Relaxed structures from a DFT study of these cases:
- Hf in place of one Al atom in the top plane of the Al-terminated θ-CuAl2(001) surface
- Hf in place of one Al atom 2.3 Å below the Al-terminated θ-CuAl2(001) surface
- Hf in place of one Al atom 4.7 Å below the Al-terminated θ-CuAl2(001) surface

They can include metastable forms, forms that only their symmetry keeps from distorting, and reference structures, such as a clean host or a free molecule. Many lattices were held, and may come from another functional. Learned potentials proposed many of the starting structures, and made any amorphous part.

A slab (47 Al, 20 Cu and 1 Hf atoms), relaxed in rev-vdW-DF2 with the first 24 atoms held:
68
Lattice="8.5418 0 0 0 8.5418 0 0 0 25.7" pbc="T T F"
Al 2.135 0.783 5.5
Al 5.054 2.135 5.5
Al 7.758 2.135 5.5
Al 2.135 3.488 5.5
Al 6.406 5.054 5.5
Al 0.783 6.406 5.5
Al 3.488 6.406 5.5
Al 6.406 7.758 5.5
Cu 0 0 6.717
Cu 4.271 0 6.717
Cu 0 4.271 6.717
Cu 4.271 4.271 6.717
Al 6.406 0.783 7.934
Al 0.783 2.135 7.934
Al 3.488 2.135 7.934
Al 6.406 3.488 7.934
Al 2.135 5.054 7.934
Al 5.054 6.406 7.934
Al 7.758 6.406 7.934
Al 2.135 7.758 7.934
Cu 0 0 9.15
Cu 4.271 0 9.15
Cu 0 4.271 9.15
Cu 4.271 4.271 9.15
Al 2.143 0.775 10.365
Al 5.053 2.137 10.36
Al 7.772 2.137 10.361
Al 2.143 3.497 10.368
Al 6.408 5.04 10.361
Al 0.786 6.407 10.356
Al 3.5 6.407 10.383
Al 6.408 7.775 10.361
Cu 4.283 0.015 11.569
Cu 0.012 4.283 11.56
Cu 4.284 4.261 11.569
Cu 0.013 8.535 11.559
Al 0.776 2.139 12.744
Al 6.429 0.792 12.776
Al 3.503 2.138 12.764
Al 6.429 3.485 12.777
Al 2.168 5.063 12.769
Al 5.051 6.41 12.771
Al 7.766 6.409 12.765
Al 2.169 7.754 12.767
Cu 4.296 0.022 14.005
Cu 0.032 4.287 13.983
Cu 4.294 4.255 14.006
Cu 0.032 8.532 13.98
Al 2.148 0.791 15.132
Al 2.145 3.488 15.137
Al 6.452 5.049 15.12
Al 6.454 7.768 15.123
Al 5.099 2.138 15.2
Al 7.802 2.139 15.165
Al 0.875 6.41 15.168
Al 3.646 6.409 15.259
Cu 4.361 0.037 16.524
Cu 4.356 4.236 16.525
Cu 0.05 4.347 16.488
Cu 0.056 8.48 16.477
Al 3.28 2.136 17.384
Al 0.641 2.14 17.544
Al 2.278 5.066 17.461
Hf 5.691 6.405 17.469
Al 2.277 7.768 17.463
Al 6.525 0.778 17.589
Al 6.517 3.478 17.574
Al 8.461 6.422 17.969

A slab (47 Al, 20 Cu and 1 Hf atoms), relaxed in rev-vdW-DF2 with the first 24 atoms held:
68
Lattice="8.5418 0 0 0 8.5418 0 0 0 25.7" pbc="T T F"
Al 2.135 0.783 5.5
Al 5.054 2.135 5.5
Al 7.758 2.135 5.5
Al 2.135 3.488 5.5
Al 6.406 5.054 5.5
Al 0.783 6.406 5.5
Al 3.488 6.406 5.5
Al 6.406 7.758 5.5
Cu 0 0 6.717
Cu 4.271 0 6.717
Cu 0 4.271 6.717
Cu 4.271 4.271 6.717
Al 6.406 0.783 7.934
Al 0.783 2.135 7.934
Al 3.488 2.135 7.934
Al 6.406 3.488 7.934
Al 2.135 5.054 7.934
Al 5.054 6.406 7.934
Al 7.758 6.406 7.934
Al 2.135 7.758 7.934
Cu 0 0 9.15
Cu 4.271 0 9.15
Cu 0 4.271 9.15
Cu 4.271 4.271 9.15
Al 7.769 2.135 10.35
Al 0.794 6.405 10.339
Al 2.15 0.775 10.377
Al 5.045 2.135 10.364
Al 2.151 3.495 10.377
Al 6.423 5.048 10.368
Al 3.515 6.406 10.383
Al 6.422 7.764 10.367
Cu 0.036 0.004 11.555
Cu 0.036 4.264 11.555
Cu 4.287 4.272 11.57
Cu 4.286 8.539 11.57
Al 6.478 0.789 12.724
Al 0.827 2.133 12.726
Al 6.478 3.476 12.723
Al 5.153 6.406 12.725
Al 3.556 2.134 12.791
Al 2.184 5.061 12.804
Al 7.84 6.405 12.765
Al 2.183 7.748 12.803
Cu 4.42 0.003 13.98
Cu 0.082 0.087 13.986
Cu 0.082 4.179 13.985
Cu 4.421 4.264 13.979
Al 5.275 2.133 15.135
Al 2.262 0.764 15.19
Al 2.263 3.503 15.189
Al 6.6 5.036 15.17
Hf 0.873 6.404 15.24
Al 3.724 6.404 15.175
Al 6.6 7.773 15.172
Al 7.971 2.133 15.301
Cu 4.516 0.022 16.444
Cu 4.516 4.245 16.443
Cu 0.19 0.018 16.668
Cu 0.188 4.247 16.665
Al 3.681 2.135 17.433
Al 6.585 0.824 17.543
Al 6.584 3.442 17.542
Al 2.421 5.085 17.458
Al 7.606 6.403 17.478
Al 2.422 7.718 17.457
Al 1.042 2.133 17.591
Al 4.973 6.404 17.642

A slab (47 Al, 20 Cu and 1 Hf atoms), relaxed in rev-vdW-DF2 with the first 24 atoms held:
68
Lattice="8.5418 0 0 0 8.5418 0 0 0 25.7" pbc="T T F"
Al 2.135 0.783 5.5
Al 5.054 2.135 5.5
Al 7.758 2.135 5.5
Al 2.135 3.488 5.5
Al 6.406 5.054 5.5
Al 0.783 6.406 5.5
Al 3.488 6.406 5.5
Al 6.406 7.758 5.5
Cu 0 0 6.717
Cu 4.271 0 6.717
Cu 0 4.271 6.717
Cu 4.271 4.271 6.717
Al 6.406 0.783 7.934
Al 0.783 2.135 7.934
Al 3.488 2.135 7.934
Al 6.406 3.488 7.934
Al 2.135 5.054 7.934
Al 5.054 6.406 7.934
Al 7.758 6.406 7.934
Al 2.135 7.758 7.934
Cu 0 0 9.15
Cu 4.271 0 9.15
Cu 0 4.271 9.15
Cu 4.271 4.271 9.15
Al 7.744 2.135 10.339
Al 6.389 5.057 10.339
Al 3.378 6.406 10.286
Al 6.387 7.754 10.34
Al 2.097 0.787 10.354
Al 5.002 2.136 10.39
Al 2.098 3.485 10.354
Al 0.68 6.406 10.408
Cu 4.177 0.001 11.575
Cu 8.493 0.063 11.573
Cu 8.495 4.205 11.573
Cu 4.179 4.272 11.576
Al 6.323 0.777 12.795
Al 0.709 2.134 12.822
Al 3.416 2.136 12.761
Al 6.324 3.491 12.794
Al 1.975 5.039 12.806
Al 4.584 6.408 12.833
Hf 7.408 6.404 12.764
Al 1.974 7.773 12.805
Cu 4.13 0.03 14.032
Cu 4.132 4.243 14.032
Cu 8.444 0.044 14.076
Cu 8.446 4.224 14.077
Al 4.96 2.136 15.199
Al 6.307 5.065 15.229
Al 0.602 6.405 15.223
Al 6.306 7.742 15.228
Al 2.023 0.79 15.253
Al 7.668 2.134 15.279
Al 2.024 3.48 15.255
Al 3.305 6.407 15.264
Cu 4.163 4.293 16.51
Cu 4.163 8.518 16.509
Cu 8.417 0.024 16.603
Cu 8.418 4.244 16.605
Al 6.261 0.805 17.526
Al 0.804 2.133 17.546
Al 3.436 2.134 17.514
Al 6.262 3.461 17.527
Al 2.011 5.097 17.511
Al 4.974 6.405 17.53
Al 2.01 7.721 17.513
Al 7.607 6.405 17.555
